Relaxed structures: Aea2 Si2CN4(100) on F-43m InAs(110)

3 cells of Si2CN4(100) on 4 of InAs(110), with [01-1] along [1-1-2]; the film is strained by +2.8% and +0.9% in the plane and −1.1% along its normal. The learned potential PET-MAD placed the film on the substrate, for up to three pairs of terminations. DFT then relaxed up to 6 Å on each side of the interface, with the rest of the substrate held and the rest of the film rigid, and the same atoms of each slab alone.

The slab of F-43m InAs(110) alone (44 As and 44 In atoms), relaxed in r2SCAN+rVV10:
88
Lattice="4.3047 6.0877 0 -12.914 6.0877 0 0 0 35.84" pbc="T T F"
As -2.147 1.722 6.914
As -10.756 7.81 6.914
As -6.452 7.81 6.914
As -2.147 7.81 6.914
In 0.003 0.433 7.646
In -8.607 6.521 7.646
In -4.302 6.521 7.646
In 0.003 6.521 7.646
In -2.143 3.034 9.225
In -10.752 9.122 9.225
In -6.447 9.122 9.225
In -2.143 9.122 9.225
As -8.6 4.554 9.348
As -4.296 4.554 9.348
As 0.009 4.554 9.348
As -8.6 10.642 9.348
As -2.148 1.553 11.441
As -10.758 7.641 11.441
As -6.453 7.641 11.441
As -2.148 7.641 11.441
In 0.003 0.021 11.5
In -8.606 6.109 11.5
In -4.302 6.109 11.5
In 0.003 6.109 11.5
In -6.457 3.044 13.617
In -2.152 3.044 13.617
In 2.152 3.044 13.617
As -8.609 4.566 13.617
As -4.305 4.566 13.617
As 0 4.566 13.617
In -6.457 9.132 13.617
As -8.609 10.653 13.617
In 0 0 15.77
As -2.152 1.522 15.77
In -8.609 6.088 15.77
In -4.305 6.088 15.77
In 0 6.088 15.77
As -10.762 7.61 15.77
As -6.457 7.61 15.77
As -2.152 7.61 15.77
In -6.457 3.044 17.922
In -2.152 3.044 17.922
In 2.152 3.044 17.922
As -8.609 4.566 17.922
As -4.305 4.566 17.922
As 0 4.566 17.922
In -6.457 9.132 17.922
As -8.609 10.653 17.922
In 0 0 20.074
As -2.152 1.522 20.074
In -8.609 6.088 20.074
In -4.305 6.088 20.074
In 0 6.088 20.074
As -10.762 7.61 20.074
As -6.457 7.61 20.074
As -2.152 7.61 20.074
In -6.457 3.044 22.227
In -2.152 3.044 22.227
In 2.152 3.044 22.227
As -8.609 4.566 22.227
As -4.305 4.566 22.227
As 0 4.566 22.227
In -6.457 9.132 22.227
As -8.609 10.653 22.227
In -0.003 0.023 24.346
In -8.612 6.111 24.346
In -4.308 6.111 24.346
In -0.003 6.111 24.346
As -2.155 1.558 24.407
As -10.764 7.646 24.407
As -6.459 7.646 24.407
As -2.155 7.646 24.407
As -8.62 4.562 26.497
As -4.315 4.562 26.497
As -0.011 4.562 26.497
As -8.62 10.65 26.497
In -2.164 3.035 26.628
In 2.141 3.035 26.628
In -6.469 9.123 26.628
In -2.164 9.123 26.628
In -0.013 0.447 28.199
In -8.622 6.535 28.199
In -4.317 6.535 28.199
In -0.013 6.535 28.199
As -2.164 1.729 28.936
As -10.774 7.816 28.936
As -6.469 7.816 28.936
As -2.164 7.816 28.936

The strained slab of Aea2 Si2CN4(100) alone (21 C, 84 N and 42 Si atoms), relaxed in r2SCAN+rVV10:
147
Lattice="4.3047 6.0877 0 -12.914 6.0877 0 0 0 30.72" pbc="T T F"
N 0.958 3.628 6.649
N -9.086 5.657 6.649
N -1.912 7.686 6.649
C -2.539 1.829 7.14
Si -7.905 4.676 7.136
N -6.287 5.037 7.06
C -5.409 5.888 7.14
Si -0.73 6.706 7.136
N 0.888 7.067 7.06
Si -10.774 8.735 7.136
N -9.156 9.096 7.06
C -8.278 9.946 7.14
N -1.638 2.608 7.211
N -4.508 6.667 7.211
N -7.378 10.725 7.211
Si -0.343 3.651 7.685
Si -10.388 5.681 7.685
Si -3.213 7.71 7.685
N -1.069 5.232 7.945
N -11.114 7.261 7.945
N -3.939 9.291 7.945
N 0.187 3.088 9.279
N -9.857 5.118 9.279
N -2.683 7.147 9.279
Si 0.859 1.485 9.406
Si -2.011 5.543 9.406
Si -4.881 9.602 9.406
N -0.374 0.329 9.614
N -3.244 4.388 9.614
N -6.114 8.446 9.614
C -4.227 3.735 9.883
C 2.947 5.765 9.883
C -7.097 7.794 9.883
N -5.183 3.041 10.137
N 1.992 5.07 10.137
N -8.053 7.099 10.137
Si 0.509 4.284 10.485
Si -9.535 6.313 10.485
Si -2.361 8.342 10.485
N -0.799 5.428 10.652
N -10.843 7.457 10.652
N -3.669 9.486 10.652
N 0.651 3.413 11.98
N -9.393 5.442 11.98
N -2.218 7.471 11.98
Si -8.102 4.278 12.145
Si -0.928 6.308 12.145
Si -10.972 8.337 12.145
N -6.57 4.944 12.492
N 0.604 6.973 12.492
N -9.44 9.002 12.492
C -2.83 1.711 12.653
C -5.7 5.769 12.653
C -8.569 9.828 12.653
N -1.919 2.484 12.805
N -4.789 6.543 12.805
N -7.659 10.601 12.805
Si -0.615 3.516 13.173
Si -10.659 5.545 13.173
Si -3.485 7.574 13.173
N -1.281 5.115 13.347
N -11.325 7.144 13.347
N -4.151 9.174 13.347
N 0.148 3.084 14.665
N -9.897 5.113 14.665
N -2.722 7.142 14.665
Si 0.819 1.486 14.838
Si -2.051 5.545 14.838
Si -4.92 9.603 14.838
N -0.486 0.455 15.207
N -3.356 4.513 15.207
N -6.225 8.572 15.207
C -4.265 3.734 15.356
C 2.91 5.763 15.356
C -7.134 7.792 15.356
N -5.133 2.905 15.517
N 2.042 4.934 15.517
N -8.002 6.964 15.517
Si 0.507 4.277 15.865
Si -9.538 6.306 15.865
Si -2.363 8.335 15.865
N -0.784 5.441 16.031
N -10.828 7.47 16.031
N -3.654 9.499 16.031
N 0.651 3.413 17.366
N -9.393 5.442 17.366
N -2.218 7.471 17.366
Si -8.102 4.278 17.532
Si -0.928 6.308 17.532
Si -10.972 8.337 17.532
N -6.57 4.944 17.878
N 0.604 6.973 17.878
N -9.44 9.002 17.878
C -2.83 1.711 18.04
C -5.7 5.769 18.04
C -8.569 9.828 18.04
N -1.919 2.484 18.191
N -4.789 6.543 18.191
N -7.659 10.601 18.191
Si -0.615 3.516 18.56
Si -10.659 5.545 18.56
Si -3.485 7.574 18.56
N -1.281 5.115 18.734
N -11.325 7.144 18.734
N -4.151 9.174 18.734
N 0.149 3.077 20.054
N -9.895 5.106 20.054
N -2.72 7.135 20.054
Si 0.799 1.468 20.216
Si -2.071 5.527 20.216
Si -4.94 9.585 20.216
N -0.463 0.356 20.555
N -3.333 4.415 20.555
N -6.202 8.473 20.555
C -4.298 3.735 20.804
C 2.877 5.764 20.804
C -7.168 7.793 20.804
N -5.229 3.01 21.069
N 1.946 5.04 21.069
N -8.099 7.069 21.069
Si 0.45 4.263 21.295
Si -9.594 6.292 21.295
Si -2.419 8.321 21.295
N -0.843 5.425 21.432
N -10.887 7.454 21.432
N -3.713 9.483 21.432
N 0.445 3.282 22.764
N -9.6 5.311 22.764
N -2.425 7.34 22.764
Si -8.367 4.091 23.027
Si -1.192 6.12 23.027
Si -11.236 8.15 23.027
C -3.047 1.505 23.532
Si -1.068 3.456 23.548
N -6.946 4.971 23.481
Si -11.112 5.485 23.548
C -5.916 5.563 23.532
N 0.229 7 23.481
Si -3.938 7.514 23.548
N -9.816 9.029 23.481
C -8.786 9.622 23.532
N -1.942 2.037 23.579
N -4.812 6.095 23.579
N -7.681 10.154 23.579
N -1.618 4.883 24.059
N -11.662 6.912 24.059
N -4.488 8.941 24.059
